Relaxed surfaces of Ti6Al2C (P-3m1)

Miller indices refer to the conventional cell with roughly a = 5.8 Å, c = 4.7 Å. A slab's termination, or an adsorbate's site, needn't be the most stable one. Unless it was free, the lattice is the bulk crystal's, which may come from another functional.

A (10-10) slab with H added as an adsorbate (8 Al, 4 C, 1 H and 24 Ti atoms), relaxed in r2SCAN with the first 18 atoms held:
37
Lattice="5.8068 0 0 0 9.4971 0 0 0 23.1318" pbc="T T F"
Ti 2.903 3.598 6.096
Ti 2.903 8.346 6.096
Al 0 3.605 6.165
Al 0 8.354 6.165
Ti 1.423 1.217 6.961
Ti 4.383 1.217 6.961
Ti 1.423 5.966 6.961
Ti 4.383 5.966 6.961
C 2.903 0.009 7.78
C 2.903 4.758 7.78
Ti 1.438 3.539 8.667
Ti 4.368 3.539 8.667
Ti 1.438 8.287 8.667
Ti 4.368 8.287 8.667
Al 0 1.162 9.462
Ti 2.903 1.198 9.508
Al 0 5.91 9.462
Ti 2.903 5.946 9.508
Ti 0 3.55 11.121
Ti 0 8.305 11.125
Al 2.903 3.589 11.163
Al 2.903 8.335 11.173
Ti 1.467 1.202 11.958
Ti 4.338 1.202 11.958
Ti 1.461 5.961 11.967
Ti 4.345 5.962 11.967
C 5.806 0.011 12.859
C 0 4.734 12.851
Ti 1.485 3.522 13.66
Ti 4.32 3.522 13.659
Ti 1.46 8.271 13.701
Ti 4.344 8.272 13.7
Al 2.902 1.134 14.47
Ti 5.805 1.213 14.51
Ti -0.001 5.882 14.532
Al 2.903 5.889 14.461
H 5.805 7.834 14.925

A (10-10) slab with N added as an adsorbate (8 Al, 4 C, 1 N and 24 Ti atoms, net moment 2.3 μB), relaxed in r2SCAN with the first 18 atoms held:
37
Lattice="5.8068 0 0 0 9.4971 0 0 0 23.1318" pbc="T T F"
Ti 2.903 3.598 6.096
Ti 2.903 8.346 6.096
Al 0 3.605 6.165
Al 0 8.354 6.165
Ti 1.423 1.217 6.961
Ti 4.383 1.217 6.961
Ti 1.423 5.966 6.961
Ti 4.383 5.966 6.961
C 2.903 0.009 7.78
C 2.903 4.758 7.78
Ti 1.438 3.539 8.667
Ti 4.368 3.539 8.667
Ti 1.438 8.287 8.667
Ti 4.368 8.287 8.667
Al 0 1.162 9.462
Ti 2.903 1.198 9.508
Al 0 5.91 9.462
Ti 2.903 5.946 9.508
Ti 0 3.517 11.083
Al 2.903 3.573 11.139
Ti 0 8.33 11.163
Al 2.903 8.334 11.194
Ti 1.454 1.191 12.001
Ti 4.353 1.191 12.001
Ti 1.468 5.986 12.005
Ti 4.339 5.986 12.005
C 0 4.73 12.738
C 0 0 12.973
Ti 1.472 3.485 13.653
Ti 4.335 3.485 13.653
Ti 1.465 8.197 13.714
Ti 4.341 8.197 13.714
Al 2.903 1.056 14.443
Al 2.903 5.815 14.458
Ti 0 1.312 14.621
Ti 0 5.493 14.653
N 0 3.291 14.921

A (10-10) slab (8 Al, 4 C and 24 Ti atoms), relaxed in r2SCAN with the first 18 atoms held:
36
Lattice="5.8068 0 0 0 9.4971 0 0 0 23.1318" pbc="T T F"
Ti 2.903 3.598 6.096
Ti 2.903 8.346 6.096
Al 0 3.605 6.165
Al 0 8.354 6.165
Ti 1.423 1.217 6.961
Ti 4.383 1.217 6.961
Ti 1.423 5.966 6.961
Ti 4.383 5.966 6.961
C 2.903 0.009 7.78
C 2.903 4.758 7.78
Ti 1.438 3.539 8.667
Ti 4.368 3.539 8.667
Ti 1.438 8.287 8.667
Ti 4.368 8.287 8.667
Al 0 1.162 9.462
Ti 2.903 1.198 9.508
Al 0 5.91 9.462
Ti 2.903 5.946 9.508
Ti 0 3.551 11.125
Ti 0 8.299 11.124
Al 2.903 3.587 11.17
Al 2.903 8.335 11.17
Ti 1.465 1.21 11.965
Ti 4.342 1.21 11.965
Ti 1.465 5.958 11.964
Ti 4.342 5.958 11.964
C 0 4.741 12.854
C 0 9.49 12.852
Ti 1.481 3.532 13.67
Ti 4.326 3.532 13.67
Ti 1.48 8.282 13.67
Ti 4.327 8.282 13.67
Al 2.903 1.145 14.466
Ti 0 1.155 14.534
Ti 0 5.904 14.534
Al 2.903 5.894 14.466
